Relaxed surfaces of TeMoO6 (P21)

Miller indices refer to the conventional cell with roughly a = 5.3 Å, b = 5.1 Å, c = 7.3 Å, beta = 87.0°. A slab's termination, or an adsorbate's site, needn't be the most stable one. Unless it was free, the lattice is the bulk crystal's, which may come from another functional.

A (10-2) slab with H2O added as an adsorbate (2 H, 12 Mo, 73 O and 12 Te atoms), relaxed in r2SCAN+U with the first 32 atoms held:
99
Lattice="10.1778 0 0 0 13.148 0 0 0 22.2523" pbc="T T F"
O 3.107 10.099 4.986
O 8.195 10.1 4.986
O 2.072 3.878 5.229
O 7.161 3.878 5.23
O 4.095 2.078 6.189
O 9.184 2.077 6.19
O 0.575 12.998 6.207
O 5.664 12.998 6.207
O 4.393 6.437 6.296
O 9.481 6.438 6.295
O 0.883 8.599 6.403
O 5.971 8.599 6.403
Te 2.431 9.614 6.543
Te 7.519 9.615 6.543
Mo 2.687 3.187 6.618
Mo 7.776 3.188 6.619
O 1.469 2.122 7.298
O 6.558 2.122 7.298
Mo 4.947 0.821 7.37
Mo 10.036 0.82 7.37
Te 5.006 7.351 7.685
Te 10.094 7.352 7.684
O 3.55 8.74 7.73
O 8.639 8.741 7.73
O 1.914 10.963 7.657
O 7.003 10.963 7.657
O 3.145 4.456 7.832
O 8.234 4.456 7.832
O 3.562 13.005 7.909
O 8.65 13.005 7.909
O 1.63 6.538 7.996
O 6.719 6.539 7.996
O 1.017 13.084 8.845
O 6.097 13.082 8.819
O 4.447 2.136 8.973
O 9.549 2.132 8.963
O 5.636 8.649 9.109
O 0.507 8.664 9.128
O 4.113 6.537 9.192
O 9.203 6.518 9.193
O 0.947 4.312 9.283
O 6.032 4.332 9.271
Mo 2.356 12.049 9.293
Mo 7.437 12.053 9.309
Te 2.497 5.489 9.365
Te 7.59 5.49 9.37
O 4.084 10.891 9.424
O 9.114 10.889 9.364
O 1.567 10.836 10.265
O 6.594 10.869 10.332
Te 5.051 3.132 10.405
Te 10.125 3.116 10.411
Mo 4.905 9.678 10.413
O 3.493 4.284 10.494
O 8.567 4.262 10.506
Mo 9.936 9.75 10.464
O 1.585 2.073 10.606
O 6.66 2.081 10.597
O 3.165 13.085 10.611
O 8.17 13.122 10.578
O 1.896 6.452 10.815
O 6.984 6.454 10.822
O 3.547 8.682 10.902
O 8.604 8.69 10.92
O 9.288 2.021 11.776
O 4.132 2.118 11.804
O 6.077 8.756 11.847
O 1.002 8.735 11.852
O 9.72 10.931 11.921
Te 2.515 1.154 11.985
O 0.59 4.136 11.951
O 5.695 4.127 11.958
O 5.987 13.084 11.951
Te 7.566 1.182 12.054
O 4.419 10.789 12.11
O 1.088 12.984 12.089
O 4.033 6.502 12.433
Mo 2.398 7.81 12.37
Mo 7.491 7.828 12.378
O 9.106 6.521 12.469
Mo 0.146 5.448 13.132
Mo 5.242 5.448 13.13
Te 4.989 12.137 13.184
O 8.343 12.83 13.152
O 3.449 0.035 13.355
O 1.979 2.222 13.428
Te 10.104 12.19 13.368
O 7.07 2.065 13.513
O 3.118 8.767 13.542
O 8.181 8.814 13.542
O 1.571 6.518 13.557
O 6.65 6.552 13.561
H 1.313 1.703 13.963
O 0.222 0.611 14.529
O 4.617 4.788 14.532
O 9.733 4.753 14.535
O 0.521 10.979 14.509
H 9.546 1.027 14.727
O 5.651 11.718 14.765

A (10-2) slab with H2O added as an adsorbate (2 H, 12 Mo, 73 O and 12 Te atoms), relaxed in r2SCAN+U with the first 32 atoms held:
99
Lattice="10.1778 0 0 0 13.148 0 0 0 22.2523" pbc="T T F"
O 3.107 10.099 4.986
O 8.195 10.1 4.986
O 2.072 3.878 5.229
O 7.161 3.878 5.23
O 4.095 2.078 6.189
O 9.184 2.077 6.19
O 0.575 12.998 6.207
O 5.664 12.998 6.207
O 4.393 6.437 6.296
O 9.481 6.438 6.295
O 0.883 8.599 6.403
O 5.971 8.599 6.403
Te 2.431 9.614 6.543
Te 7.519 9.615 6.543
Mo 2.687 3.187 6.618
Mo 7.776 3.188 6.619
O 1.469 2.122 7.298
O 6.558 2.122 7.298
Mo 4.947 0.821 7.37
Mo 10.036 0.82 7.37
Te 5.006 7.351 7.685
Te 10.094 7.352 7.684
O 3.55 8.74 7.73
O 8.639 8.741 7.73
O 1.914 10.963 7.657
O 7.003 10.963 7.657
O 3.145 4.456 7.832
O 8.234 4.456 7.832
O 3.562 13.005 7.909
O 8.65 13.005 7.909
O 1.63 6.538 7.996
O 6.719 6.539 7.996
O 1.03 13.096 8.832
O 6.103 13.092 8.831
O 4.428 2.14 8.963
O 9.545 2.146 8.955
O 5.639 8.649 9.101
O 0.548 8.658 9.091
O 4.112 6.535 9.194
O 9.202 6.531 9.189
O 0.931 4.349 9.291
O 6.01 4.337 9.267
Mo 2.368 12.07 9.31
Mo 7.447 12.078 9.333
Te 2.493 5.5 9.374
Te 7.582 5.486 9.358
O 9.159 10.921 9.43
O 4.068 10.887 9.458
O 1.517 10.882 10.292
O 6.619 10.868 10.31
Te 5.023 3.134 10.398
Te 10.111 3.136 10.409
Mo 4.907 9.658 10.433
Mo 9.992 9.686 10.403
O 3.468 4.289 10.502
O 8.537 4.261 10.481
O 1.562 2.096 10.595
O 6.626 2.08 10.584
O 3.121 13.11 10.629
O 8.156 13.12 10.651
O 1.916 6.482 10.839
O 6.991 6.459 10.805
O 3.579 8.655 10.912
O 8.641 8.682 10.873
O 4.127 2.119 11.802
O 9.247 2.067 11.762
O 6.15 8.739 11.837
O 1.005 8.833 11.793
O 5.658 4.179 11.938
Te 2.462 1.202 12.033
O 0.52 4.16 11.95
O 1.003 12.995 11.982
O 6.081 13.023 12.035
Te 7.539 1.262 12.078
O 4.481 10.774 12.111
O 9.496 10.816 12.076
O 9.186 6.507 12.39
Mo 2.328 7.814 12.421
Mo 7.552 7.774 12.359
O 3.957 6.488 12.555
Mo 0.118 5.396 13.239
Mo 5.229 5.447 13.157
Te 4.976 12.129 13.216
Te 10.054 12.142 13.188
O 3.416 13.133 13.332
O 8.52 0.026 13.363
O 1.78 2.002 13.485
O 6.92 2.172 13.468
O 6.664 6.52 13.543
O 8.261 8.732 13.537
O 3.115 8.825 13.502
O 1.363 6.802 13.636
H 1.885 3.39 13.946
O 1.762 4.363 14.237
O 9.3 4.839 14.454
H 2.588 4.713 14.59
O 4.64 4.743 14.569
O 0.585 11.663 14.733
O 5.623 11.681 14.796

A (10-2) slab with H2O added as an adsorbate (2 H, 12 Mo, 73 O and 12 Te atoms), relaxed in r2SCAN+U with the first 32 atoms held:
99
Lattice="10.1778 0 0 0 13.148 0 0 0 22.2523" pbc="T T F"
O 3.107 10.099 4.986
O 8.195 10.1 4.986
O 2.072 3.878 5.229
O 7.161 3.878 5.23
O 4.095 2.078 6.189
O 9.184 2.077 6.19
O 0.575 12.998 6.207
O 5.664 12.998 6.207
O 4.393 6.437 6.296
O 9.481 6.438 6.295
O 0.883 8.599 6.403
O 5.971 8.599 6.403
Te 2.431 9.614 6.543
Te 7.519 9.615 6.543
Mo 2.687 3.187 6.618
Mo 7.776 3.188 6.619
O 1.469 2.122 7.298
O 6.558 2.122 7.298
Mo 4.947 0.821 7.37
Mo 10.036 0.82 7.37
Te 5.006 7.351 7.685
Te 10.094 7.352 7.684
O 3.55 8.74 7.73
O 8.639 8.741 7.73
O 1.914 10.963 7.657
O 7.003 10.963 7.657
O 3.145 4.456 7.832
O 8.234 4.456 7.832
O 3.562 13.005 7.909
O 8.65 13.005 7.909
O 1.63 6.538 7.996
O 6.719 6.539 7.996
O 1.016 13.085 8.844
O 6.099 13.083 8.821
O 4.449 2.134 8.972
O 9.547 2.132 8.966
O 5.636 8.649 9.107
O 0.511 8.664 9.127
O 4.114 6.537 9.192
O 9.202 6.52 9.193
O 0.947 4.314 9.279
O 6.033 4.328 9.271
Mo 2.354 12.049 9.292
Mo 7.441 12.06 9.316
Te 2.499 5.488 9.366
Te 7.587 5.491 9.369
O 4.083 10.892 9.424
O 9.117 10.891 9.362
O 1.564 10.837 10.267
O 6.596 10.866 10.328
Te 5.056 3.124 10.406
Te 10.122 3.123 10.41
Mo 4.908 9.679 10.411
O 3.495 4.28 10.493
O 8.565 4.267 10.505
Mo 9.935 9.745 10.457
O 1.584 2.079 10.604
O 6.659 2.07 10.599
O 3.159 13.082 10.613
O 8.168 13.119 10.594
O 1.898 6.454 10.815
O 6.98 6.456 10.819
O 3.549 8.682 10.901
O 8.601 8.692 10.914
O 9.286 2.044 11.784
O 4.132 2.107 11.8
O 1.002 8.739 11.848
O 6.077 8.758 11.846
O 0.595 4.147 11.944
O 9.71 10.931 11.919
Te 2.507 1.155 11.98
O 5.691 4.132 11.954
O 6.024 13.047 11.973
Te 7.577 1.195 12.076
O 4.415 10.789 12.11
O 1.049 13.011 12.073
O 4.032 6.505 12.437
Mo 2.398 7.815 12.366
Mo 7.489 7.824 12.377
O 9.107 6.528 12.456
Mo 5.24 5.446 13.13
Mo 0.145 5.456 13.126
Te 4.982 12.136 13.189
O 8.418 12.91 13.199
O 3.431 0.026 13.349
O 1.969 2.234 13.417
Te 10.127 12.155 13.368
O 6.991 2.085 13.493
O 3.114 8.773 13.54
O 8.181 8.81 13.539
O 1.569 6.526 13.555
O 6.651 6.55 13.561
H 1.377 1.688 14.001
O 4.614 4.784 14.531
O 9.728 4.77 14.529
O 0.407 10.896 14.533
O 0.422 0.472 14.6
O 5.597 11.712 14.788
H 0.641 0.06 15.449

A (10-2) slab with NH3 added as an adsorbate (3 H, 12 Mo, 1 N, 72 O and 12 Te atoms), relaxed in r2SCAN+U with the first 32 atoms held:
100
Lattice="10.1778 0 0 0 13.148 0 0 0 22.2523" pbc="T T F"
O 3.107 10.099 4.986
O 8.195 10.1 4.986
O 2.072 3.878 5.229
O 7.161 3.878 5.23
O 4.095 2.078 6.189
O 9.184 2.077 6.19
O 0.575 12.998 6.207
O 5.664 12.998 6.207
O 4.393 6.437 6.296
O 9.481 6.438 6.295
O 0.883 8.599 6.403
O 5.971 8.599 6.403
Te 2.431 9.614 6.543
Te 7.519 9.615 6.543
Mo 2.687 3.187 6.618
Mo 7.776 3.188 6.619
O 1.469 2.122 7.298
O 6.558 2.122 7.298
Mo 4.947 0.821 7.37
Mo 10.036 0.82 7.37
Te 5.006 7.351 7.685
Te 10.094 7.352 7.684
O 3.55 8.74 7.73
O 8.639 8.741 7.73
O 1.914 10.963 7.657
O 7.003 10.963 7.657
O 3.145 4.456 7.832
O 8.234 4.456 7.832
O 3.562 13.005 7.909
O 8.65 13.005 7.909
O 1.63 6.538 7.996
O 6.719 6.539 7.996
O 1.016 13.092 8.829
O 6.12 13.098 8.83
O 4.455 2.148 8.958
O 9.517 2.14 8.962
O 0.543 8.647 9.099
O 5.632 8.657 9.094
O 4.112 6.532 9.19
O 9.202 6.532 9.193
O 0.927 4.332 9.268
O 6.018 4.355 9.304
Mo 2.356 12.074 9.335
Mo 7.455 12.07 9.314
Te 2.492 5.488 9.361
Te 7.587 5.498 9.37
O 4.066 10.924 9.431
O 9.147 10.886 9.46
O 1.52 10.87 10.305
O 6.599 10.884 10.29
Te 5.025 3.131 10.412
Te 10.114 3.13 10.398
Mo 9.977 9.647 10.435
Mo 4.895 9.684 10.406
O 3.461 4.271 10.493
O 8.56 4.289 10.501
O 1.541 2.078 10.582
O 6.655 2.105 10.597
O 8.212 13.111 10.631
O 3.073 13.12 10.654
O 1.89 6.463 10.801
O 7.001 6.479 10.832
O 8.652 8.643 10.91
O 3.536 8.692 10.875
O 4.159 2.078 11.772
O 9.223 2.116 11.799
O 1.037 8.744 11.824
O 6.083 8.835 11.789
O 0.581 4.176 11.934
Te 7.554 1.2 12.037
O 5.62 4.173 11.984
O 0.996 13.012 12.034
O 6.09 12.984 11.963
Te 2.449 1.255 12.075
O 4.399 10.81 12.082
O 9.55 10.768 12.111
O 4.054 6.535 12.384
Mo 2.443 7.788 12.362
Mo 7.38 7.779 12.417
O 8.991 6.421 12.6
Mo 0.136 5.423 13.17
Te 4.968 12.146 13.178
Te 10.065 12.119 13.213
Mo 5.108 5.368 13.251
O 8.514 13.131 13.341
O 3.438 0.034 13.365
O 6.869 2.002 13.475
O 1.825 2.16 13.467
O 1.546 6.537 13.541
O 3.129 8.758 13.545
O 8.194 8.767 13.5
O 6.372 6.794 13.609
H 6.845 3.466 14.234
O 4.031 4.78 14.39
N 6.653 4.415 14.613
O 9.786 4.688 14.586
H 7.541 4.897 14.699
O 5.672 11.676 14.729
O 0.547 11.666 14.787
H 6.274 4.304 15.547

A (10-2) slab with NH3 added as an adsorbate (3 H, 12 Mo, 1 N, 72 O and 12 Te atoms), relaxed in r2SCAN+U with the first 32 atoms held:
100
Lattice="10.1778 0 0 0 13.148 0 0 0 22.2523" pbc="T T F"
O 3.107 10.099 4.986
O 8.195 10.1 4.986
O 2.072 3.878 5.229
O 7.161 3.878 5.23
O 4.095 2.078 6.189
O 9.184 2.077 6.19
O 0.575 12.998 6.207
O 5.664 12.998 6.207
O 4.393 6.437 6.296
O 9.481 6.438 6.295
O 0.883 8.599 6.403
O 5.971 8.599 6.403
Te 2.431 9.614 6.543
Te 7.519 9.615 6.543
Mo 2.687 3.187 6.618
Mo 7.776 3.188 6.619
O 1.469 2.122 7.298
O 6.558 2.122 7.298
Mo 4.947 0.821 7.37
Mo 10.036 0.82 7.37
Te 5.006 7.351 7.685
Te 10.094 7.352 7.684
O 3.55 8.74 7.73
O 8.639 8.741 7.73
O 1.914 10.963 7.657
O 7.003 10.963 7.657
O 3.145 4.456 7.832
O 8.234 4.456 7.832
O 3.562 13.005 7.909
O 8.65 13.005 7.909
O 1.63 6.538 7.996
O 6.719 6.539 7.996
O 1.007 13.086 8.829
O 6.098 13.095 8.839
O 4.434 2.149 8.941
O 9.532 2.149 8.93
O 5.639 8.644 9.128
O 0.548 8.65 9.115
O 4.107 6.531 9.192
O 9.2 6.539 9.193
O 6.026 4.33 9.259
O 0.921 4.352 9.266
Mo 2.352 12.071 9.314
Mo 7.452 12.096 9.329
Te 2.493 5.492 9.366
Te 7.587 5.486 9.355
O 4.041 10.894 9.4
O 9.177 10.903 9.482
O 6.652 10.841 10.285
O 1.525 10.869 10.329
Te 5.03 3.127 10.383
Te 10.118 3.124 10.382
Mo 4.865 9.719 10.428
Mo 10.01 9.671 10.43
O 1.593 2.124 10.532
O 3.475 4.283 10.494
O 8.564 4.272 10.489
O 6.62 2.058 10.592
O 3.098 13.122 10.592
O 8.122 13.09 10.681
O 7.009 6.444 10.82
O 1.896 6.463 10.822
O 3.527 8.684 10.915
O 8.671 8.671 10.946
O 9.257 2.05 11.724
O 4.155 2.097 11.765
O 0.885 13.126 11.824
O 0.612 4.121 11.938
O 5.677 4.159 11.914
O 6.133 8.675 11.857
O 1.018 8.767 11.871
Te 2.463 1.244 12
O 4.758 10.799 12.017
Te 7.511 1.309 12.129
O 9.54 10.782 12.178
Mo 7.509 7.729 12.394
Mo 2.423 7.812 12.374
O 6.099 13.141 12.352
O 4.04 6.502 12.456
O 9.132 6.454 12.466
Mo 0.191 5.408 13.143
Mo 5.223 5.405 13.142
Te 10.118 12.226 13.114
O 3.298 12.924 13.093
Te 6.201 11.382 13.16
O 8.562 0.035 13.414
O 1.898 2.087 13.475
O 7.103 2.378 13.483
O 3.144 8.769 13.548
O 1.589 6.53 13.558
O 6.654 6.474 13.586
O 8.197 8.714 13.577
O 4.572 4.706 14.516
N 3.278 13.147 14.488
O 9.791 4.731 14.558
H 3.255 1.009 14.676
O 5.354 11.695 14.716
O 0.771 11.891 14.653
H 4.175 12.616 14.792
H 2.411 12.711 14.849

A (10-2) slab with NH3 added as an adsorbate (3 H, 12 Mo, 1 N, 72 O and 12 Te atoms), relaxed in r2SCAN+U with the first 32 atoms held:
100
Lattice="10.1778 0 0 0 13.148 0 0 0 22.2523" pbc="T T F"
O 3.107 10.099 4.986
O 8.195 10.1 4.986
O 2.072 3.878 5.229
O 7.161 3.878 5.23
O 4.095 2.078 6.189
O 9.184 2.077 6.19
O 0.575 12.998 6.207
O 5.664 12.998 6.207
O 4.393 6.437 6.296
O 9.481 6.438 6.295
O 0.883 8.599 6.403
O 5.971 8.599 6.403
Te 2.431 9.614 6.543
Te 7.519 9.615 6.543
Mo 2.687 3.187 6.618
Mo 7.776 3.188 6.619
O 1.469 2.122 7.298
O 6.558 2.122 7.298
Mo 4.947 0.821 7.37
Mo 10.036 0.82 7.37
Te 5.006 7.351 7.685
Te 10.094 7.352 7.684
O 3.55 8.74 7.73
O 8.639 8.741 7.73
O 1.914 10.963 7.657
O 7.003 10.963 7.657
O 3.145 4.456 7.832
O 8.234 4.456 7.832
O 3.562 13.005 7.909
O 8.65 13.005 7.909
O 1.63 6.538 7.996
O 6.719 6.539 7.996
O 1.016 13.09 8.837
O 6.096 13.094 8.84
O 9.536 2.147 8.932
O 4.439 2.155 8.929
O 0.546 8.655 9.116
O 5.614 8.657 9.13
O 6.024 4.35 9.24
O 4.103 6.539 9.19
O 9.206 6.542 9.193
O 0.927 4.344 9.281
Mo 2.365 12.088 9.331
Mo 7.437 12.082 9.331
Te 2.495 5.481 9.356
Te 7.592 5.493 9.363
O 9.157 10.894 9.446
O 4.058 10.895 9.462
O 1.524 10.868 10.32
O 6.616 10.857 10.303
Te 5.053 3.138 10.366
Te 10.116 3.107 10.398
Mo 10.007 9.698 10.42
O 6.655 2.082 10.544
O 3.485 4.288 10.483
O 8.565 4.279 10.489
Mo 4.903 9.698 10.453
O 1.573 2.088 10.56
O 3.1 13.129 10.619
O 8.165 13.088 10.652
O 1.904 6.475 10.808
O 7.001 6.477 10.807
O 3.561 8.673 10.942
O 8.678 8.676 10.939
O 4.181 2.133 11.746
O 9.228 2.053 11.737
O 0.58 4.14 11.936
O 5.726 4.168 11.891
O 6.123 8.749 11.855
O 1.037 8.752 11.873
O 1.052 13.026 11.996
O 6.037 13.053 12.034
Te 7.487 1.241 12.076
Te 2.496 1.289 12.065
O 4.541 10.803 12.126
O 9.564 10.802 12.116
O 4.021 6.449 12.424
Mo 2.399 7.744 12.354
Mo 7.509 7.794 12.387
O 9.101 6.473 12.475
Mo 5.251 5.411 13.118
Mo 0.127 5.395 13.157
Te 10.081 12.193 13.172
O 3.504 0.113 13.312
Te 5 12.117 13.34
O 8.556 0.059 13.381
O 1.835 2.183 13.447
O 6.951 2.212 13.46
O 1.552 6.493 13.551
O 6.64 6.538 13.566
O 3.154 8.648 13.574
O 8.218 8.754 13.567
O 4.633 4.709 14.503
H 3.555 10.113 14.527
O 9.698 4.717 14.559
O 6.219 11.9 14.617
O 0.695 11.708 14.688
N 3.621 11.105 14.777
H 2.674 11.499 14.777
H 4.051 11.208 15.69

A (10-2) slab with NH3 added as an adsorbate (3 H, 12 Mo, 1 N, 72 O and 12 Te atoms), relaxed in r2SCAN+U with the first 32 atoms held:
100
Lattice="10.1778 0 0 0 13.148 0 0 0 22.2523" pbc="T T F"
O 3.107 10.099 4.986
O 8.195 10.1 4.986
O 2.072 3.878 5.229
O 7.161 3.878 5.23
O 4.095 2.078 6.189
O 9.184 2.077 6.19
O 0.575 12.998 6.207
O 5.664 12.998 6.207
O 4.393 6.437 6.296
O 9.481 6.438 6.295
O 0.883 8.599 6.403
O 5.971 8.599 6.403
Te 2.431 9.614 6.543
Te 7.519 9.615 6.543
Mo 2.687 3.187 6.618
Mo 7.776 3.188 6.619
O 1.469 2.122 7.298
O 6.558 2.122 7.298
Mo 4.947 0.821 7.37
Mo 10.036 0.82 7.37
Te 5.006 7.351 7.685
Te 10.094 7.352 7.684
O 3.55 8.74 7.73
O 8.639 8.741 7.73
O 1.914 10.963 7.657
O 7.003 10.963 7.657
O 3.145 4.456 7.832
O 8.234 4.456 7.832
O 3.562 13.005 7.909
O 8.65 13.005 7.909
O 1.63 6.538 7.996
O 6.719 6.539 7.996
O 1.032 13.099 8.83
O 6.104 13.094 8.83
O 4.429 2.142 8.961
O 9.544 2.148 8.959
O 5.632 8.648 9.1
O 0.544 8.657 9.092
O 4.114 6.532 9.193
O 9.202 6.532 9.189
O 6.016 4.333 9.268
O 0.929 4.355 9.305
Mo 2.367 12.07 9.314
Mo 7.444 12.075 9.335
Te 2.497 5.499 9.369
Te 7.581 5.488 9.36
O 9.156 10.924 9.431
O 4.058 10.888 9.462
O 1.509 10.884 10.291
O 6.61 10.871 10.306
Te 5.025 3.132 10.399
Te 10.114 3.132 10.413
Mo 4.889 9.647 10.436
Mo 9.985 9.683 10.404
O 3.47 4.289 10.5
O 8.549 4.271 10.493
O 1.565 2.105 10.6
O 6.63 2.08 10.581
O 3.119 13.112 10.633
O 8.162 13.122 10.652
O 1.913 6.481 10.829
O 6.981 6.463 10.801
O 3.564 8.645 10.912
O 8.623 8.692 10.871
O 4.131 2.116 11.798
O 9.247 2.077 11.772
O 6.128 8.747 11.825
O 0.991 8.83 11.786
O 5.665 4.178 11.935
Te 2.463 1.201 12.04
O 0.527 4.175 11.985
O 1.001 12.986 11.97
O 6.083 13.014 12.03
Te 7.537 1.256 12.074
O 4.462 10.769 12.113
O 9.487 10.809 12.081
O 9.148 6.539 12.385
Mo 2.288 7.777 12.419
Mo 7.533 7.788 12.361
O 3.908 6.434 12.589
Mo 5.225 5.431 13.166
Te 4.977 12.122 13.212
Te 10.054 12.143 13.181
Mo 0.012 5.365 13.254
O 3.424 13.133 13.34
O 8.524 0.032 13.363
O 1.78 2.005 13.477
O 6.913 2.161 13.466
O 6.638 6.539 13.539
O 3.092 8.773 13.503
O 8.221 8.757 13.544
O 1.29 6.781 13.607
H 1.749 3.465 14.251
O 9.101 4.778 14.383
N 1.539 4.406 14.637
O 4.689 4.704 14.583
O 0.576 11.675 14.734
H 2.42 4.895 14.754
O 5.636 11.669 14.787
H 1.135 4.278 15.558

A (10-2) slab (12 Mo, 72 O and 12 Te atoms), relaxed in r2SCAN+U with the first 32 atoms held:
96
Lattice="10.1778 0 0 0 13.148 0 0 0 22.2523" pbc="T T F"
O 3.107 10.099 4.986
O 8.195 10.1 4.986
O 2.072 3.878 5.229
O 7.161 3.878 5.23
O 4.095 2.078 6.189
O 9.184 2.077 6.19
O 0.575 12.998 6.207
O 5.664 12.998 6.207
O 4.393 6.437 6.296
O 9.481 6.438 6.295
O 0.883 8.599 6.403
O 5.971 8.599 6.403
Te 2.431 9.614 6.543
Te 7.519 9.615 6.543
Mo 2.687 3.187 6.618
Mo 7.776 3.188 6.619
O 1.469 2.122 7.298
O 6.558 2.122 7.298
Mo 4.947 0.821 7.37
Mo 10.036 0.82 7.37
Te 5.006 7.351 7.685
Te 10.094 7.352 7.684
O 3.55 8.74 7.73
O 8.639 8.741 7.73
O 1.914 10.963 7.657
O 7.003 10.963 7.657
O 3.145 4.456 7.832
O 8.234 4.456 7.832
O 3.562 13.005 7.909
O 8.65 13.005 7.909
O 1.63 6.538 7.996
O 6.719 6.539 7.996
O 1.016 13.091 8.836
O 6.104 13.092 8.836
O 4.446 2.146 8.944
O 9.534 2.146 8.944
O 0.54 8.656 9.111
O 5.629 8.656 9.111
O 4.114 6.537 9.192
O 9.202 6.537 9.192
O 0.933 4.342 9.261
O 6.022 4.342 9.26
Mo 2.359 12.081 9.329
Mo 7.447 12.081 9.329
Te 2.498 5.491 9.364
Te 7.587 5.491 9.364
O 4.063 10.899 9.442
O 9.152 10.899 9.443
O 1.519 10.869 10.309
O 6.608 10.869 10.31
Te 5.042 3.129 10.387
Te 10.131 3.129 10.388
Mo 4.903 9.687 10.424
Mo 9.992 9.687 10.424
O 3.478 4.279 10.491
O 8.567 4.279 10.491
O 1.57 2.083 10.56
O 6.659 2.084 10.559
O 3.085 13.112 10.642
O 8.174 13.113 10.641
O 1.901 6.474 10.808
O 6.99 6.473 10.809
O 3.56 8.677 10.916
O 8.648 8.677 10.916
O 4.175 2.081 11.756
O 9.264 2.082 11.757
O 1.016 8.762 11.843
O 6.105 8.762 11.843
O 0.6 4.164 11.921
O 5.689 4.164 11.92
O 1.006 13.03 12.023
O 6.094 13.03 12.022
Te 2.462 1.27 12.068
Te 7.551 1.27 12.068
O 4.459 10.805 12.096
O 9.548 10.805 12.096
Mo 2.402 7.799 12.382
Mo 7.491 7.8 12.382
O 4.014 6.499 12.453
O 9.103 6.5 12.455
Mo 0.142 5.432 13.134
Mo 5.232 5.433 13.132
Te 4.975 12.154 13.21
Te 10.064 12.154 13.209
O 3.427 0.022 13.35
O 8.515 0.021 13.349
O 1.85 2.186 13.456
O 6.939 2.186 13.456
O 3.118 8.77 13.544
O 8.207 8.771 13.545
O 1.551 6.541 13.563
O 6.64 6.542 13.563
O 4.616 4.743 14.521
O 9.705 4.742 14.522
O 0.562 11.67 14.767
O 5.652 11.67 14.767
